Relaxed structures from a DFT study of these cases:
- pseudomorphic V on Mo(100)
- V (Im-3m)

They can include metastable forms and reference structures, such as a clean host or a free molecule. Learned potentials proposed many of the starting structures, and made any amorphous part.

Whole layers (Mo10V, net moment 0.7 μB), relaxed in r2SCAN+rVV10 with the first 2 atoms held:
11
Lattice="3.1433 0 0 0 3.1433 0 0 0 36.1" pbc="T T F"
Mo 0 0 2
Mo 1.572 1.572 3.572
Mo 0 0 5.128
Mo 1.572 1.572 6.698
Mo 0 0 8.278
Mo 1.572 1.572 9.845
Mo 0 0 11.424
Mo 1.572 1.572 12.986
Mo 0 0 14.563
Mo 1.572 1.572 16.143
V 0 0 17.545

Whole layers (Mo10V, net moment 1.2 μB), relaxed in PBEsol with the first 2 atoms held:
11
Lattice="3.1296 0 0 0 3.1296 0 0 0 35.9426" pbc="T T F"
Mo 0 0 1.991
Mo 1.565 1.565 3.556
Mo 0 0 5.104
Mo 1.565 1.565 6.666
Mo 0 0 8.239
Mo 1.565 1.565 9.797
Mo 0 0 11.369
Mo 1.565 1.565 12.921
Mo 0 0 14.496
Mo 1.565 1.565 16.077
V 0 0 17.406

Whole layers (Mo10V, net moment 1.3 μB), relaxed in rev-vdW-DF2 with the first 2 atoms held:
11
Lattice="3.1486 0 0 0 3.1486 0 0 0 36.161" pbc="T T F"
Mo 0 0 2.003
Mo 1.574 1.574 3.578
Mo 0 0 5.138
Mo 1.574 1.574 6.708
Mo 0 0 8.291
Mo 1.574 1.574 9.858
Mo 0 0 11.441
Mo 1.574 1.574 13.002
Mo 0 0 14.585
Mo 1.574 1.574 16.176
V 0 0 17.522

Whole layers (Mo10V, net moment 1.4 μB), relaxed in RPBE with the first 2 atoms held:
11
Lattice="3.1749 0 0 0 3.1749 0 0 0 36.4628" pbc="T T F"
Mo 0 0 2.02
Mo 1.587 1.587 3.608
Mo 0 0 5.182
Mo 1.587 1.587 6.763
Mo 0 0 8.361
Mo 1.587 1.587 9.94
Mo 0 0 11.537
Mo 1.587 1.587 13.111
Mo 0 0 14.707
Mo 1.587 1.587 16.306
V 0 0 17.69

Whole layers (Mo10V2, net moment 2.5 μB), relaxed in r2SCAN+rVV10 with the first 2 atoms held:
12
Lattice="3.1433 0 0 0 3.1433 0 0 0 36.1" pbc="T T F"
Mo 0 0 2
Mo 1.572 1.572 3.572
Mo 0.001 0.001 5.129
Mo 1.573 1.573 6.698
Mo 0.001 0.001 8.277
Mo 1.573 1.573 9.843
Mo 0.002 0.002 11.422
Mo 1.574 1.574 12.987
Mo 0.003 0.003 14.562
Mo 1.575 1.575 16.11
V 0.004 0.004 17.614
V 1.575 1.575 18.995

Whole layers (Mo10V2, net moment 0.9 μB), relaxed in PBEsol with the first 2 atoms held:
12
Lattice="3.1296 0 0 0 3.1296 0 0 0 35.9426" pbc="T T F"
Mo 0 0 1.991
Mo 1.565 1.565 3.556
Mo 0 0 5.101
Mo 1.565 1.565 6.669
Mo 0.001 0.001 8.231
Mo 1.565 1.565 9.798
Mo 0.001 0.001 11.365
Mo 1.566 1.566 12.933
Mo 0.001 0.001 14.483
Mo 1.566 1.566 16.046
V 0.002 0.002 17.552
V 1.568 1.568 18.825

Whole layers (Mo10V2, net moment 1 μB), relaxed in rev-vdW-DF2 with the first 2 atoms held:
12
Lattice="3.1486 0 0 0 3.1486 0 0 0 36.161" pbc="T T F"
Mo 0 0 2.003
Mo 1.574 1.574 3.578
Mo 0.001 0.001 5.135
Mo 1.576 1.576 6.711
Mo 0.003 0.003 8.284
Mo 1.578 1.578 9.857
Mo 0.004 0.004 11.436
Mo 1.579 1.579 13.012
Mo 0.005 0.005 14.574
Mo 1.58 1.58 16.143
V 0.006 0.006 17.659
V 1.581 1.581 18.946

Whole layers (Mo10V2, net moment 1.3 μB), relaxed in RPBE with the first 2 atoms held:
12
Lattice="3.1749 0 0 0 3.1749 0 0 0 36.4628" pbc="T T F"
Mo 0 0 2.02
Mo 1.587 1.587 3.608
Mo 3.174 3.174 5.18
Mo 1.586 1.586 6.766
Mo 3.173 3.173 8.354
Mo 1.585 1.585 9.939
Mo 3.172 3.172 11.533
Mo 1.584 1.584 13.118
Mo 3.171 3.171 14.7
Mo 1.583 1.583 16.274
V 3.171 3.171 17.804
V 1.583 1.583 19.149

Whole layers (Mo10V3, net moment 0.5 μB), relaxed in r2SCAN+rVV10 with the first 2 atoms held:
13
Lattice="3.1433 0 0 0 3.1433 0 0 0 36.1" pbc="T T F"
Mo 0 0 2
Mo 1.572 1.572 3.572
Mo 3.142 3.142 5.132
Mo 1.57 1.57 6.699
Mo 3.141 3.141 8.282
Mo 1.569 1.569 9.842
Mo 3.14 3.14 11.431
Mo 1.569 1.569 12.986
Mo 3.141 3.141 14.576
Mo 1.571 1.571 16.119
V 0.001 0.001 17.613
V 1.575 1.575 19.089
V 0.004 0.004 20.323

Whole layers (Mo10V3), relaxed in PBEsol with the first 2 atoms held:
13
Lattice="3.1296 0 0 0 3.1296 0 0 0 35.9426" pbc="T T F"
Mo 0 0 1.991
Mo 1.565 1.565 3.556
Mo 0 0 5.105
Mo 1.565 1.565 6.668
Mo 0 0 8.241
Mo 1.565 1.565 9.792
Mo 0 0 11.376
Mo 1.565 1.565 12.926
Mo 0 0 14.508
Mo 1.565 1.565 16.043
V 0 0 17.53
V 1.565 1.565 19.01
V 0.001 0.001 20.185

Whole layers (Mo10V3), relaxed in rev-vdW-DF2 with the first 2 atoms held:
13
Lattice="3.1486 0 0 0 3.1486 0 0 0 36.161" pbc="T T F"
Mo 0 0 2.003
Mo 1.574 1.574 3.578
Mo 0.001 0.001 5.14
Mo 1.575 1.575 6.71
Mo 0.001 0.001 8.293
Mo 1.576 1.576 9.853
Mo 0.002 0.002 11.447
Mo 1.576 1.576 13.005
Mo 0.002 0.002 14.597
Mo 1.577 1.577 16.142
V 0.003 0.003 17.637
V 1.577 1.577 19.124
V 0.004 0.004 20.306

Whole layers (Mo10V3, net moment 0.1 μB), relaxed in RPBE with the first 2 atoms held:
13
Lattice="3.1749 0 0 0 3.1749 0 0 0 36.4628" pbc="T T F"
Mo 0 0 2.02
Mo 1.587 1.587 3.608
Mo 0 0 5.184
Mo 1.588 1.588 6.765
Mo 0.001 0.001 8.363
Mo 1.588 1.588 9.936
Mo 0.001 0.001 11.544
Mo 1.589 1.589 13.114
Mo 0.002 0.002 14.721
Mo 1.589 1.589 16.276
V 0.002 0.002 17.794
V 1.59 1.59 19.305
V 0.003 0.003 20.514

Whole layers (Mo10V, net moment 0.3 μB), relaxed in r2SCAN+rVV10 with the first 2 atoms held:
11
Lattice="3.1433 0 0 0 3.1433 0 0 0 36.1" pbc="T T F"
Mo 0 0 2
Mo 1.572 1.572 3.572
Mo 0 0 5.124
Mo 1.572 1.572 6.7
Mo 0 0 8.277
Mo 1.572 1.572 9.849
Mo 0 0 11.418
Mo 1.572 1.572 12.993
Mo 0 0 14.539
V 1.572 1.572 16.088
Mo 0 0 17.429

Whole layers (Mo10V), relaxed in PBEsol with the first 2 atoms held:
11
Lattice="3.1296 0 0 0 3.1296 0 0 0 35.9426" pbc="T T F"
Mo 0 0 1.991
Mo 1.565 1.565 3.556
Mo 0 0 5.101
Mo 1.565 1.565 6.667
Mo 0 0 8.237
Mo 1.565 1.565 9.801
Mo 0 0 11.363
Mo 1.565 1.565 12.925
Mo 0 0 14.473
V 1.565 1.565 16.006
Mo 0 0 17.3

Whole layers (Mo10V), relaxed in rev-vdW-DF2 with the first 2 atoms held:
11
Lattice="3.1486 0 0 0 3.1486 0 0 0 36.161" pbc="T T F"
Mo 0 0 2.003
Mo 1.574 1.574 3.578
Mo 0 0 5.135
Mo 1.574 1.574 6.709
Mo 0 0 8.289
Mo 1.574 1.574 9.862
Mo 0 0 11.435
Mo 1.574 1.574 13.006
Mo 0 0 14.563
V 1.574 1.574 16.105
Mo 0 0 17.41

Whole layers (Mo10V, net moment 0.3 μB), relaxed in RPBE with the first 2 atoms held:
11
Lattice="3.1749 0 0 0 3.1749 0 0 0 36.4628" pbc="T T F"
Mo 0 0 2.02
Mo 1.587 1.587 3.608
Mo 0 0 5.179
Mo 1.587 1.587 6.766
Mo 0 0 8.358
Mo 1.587 1.587 9.945
Mo 0 0 11.529
Mo 1.587 1.587 13.118
Mo 0 0 14.681
V 1.587 1.587 16.247
Mo 0 0 17.567
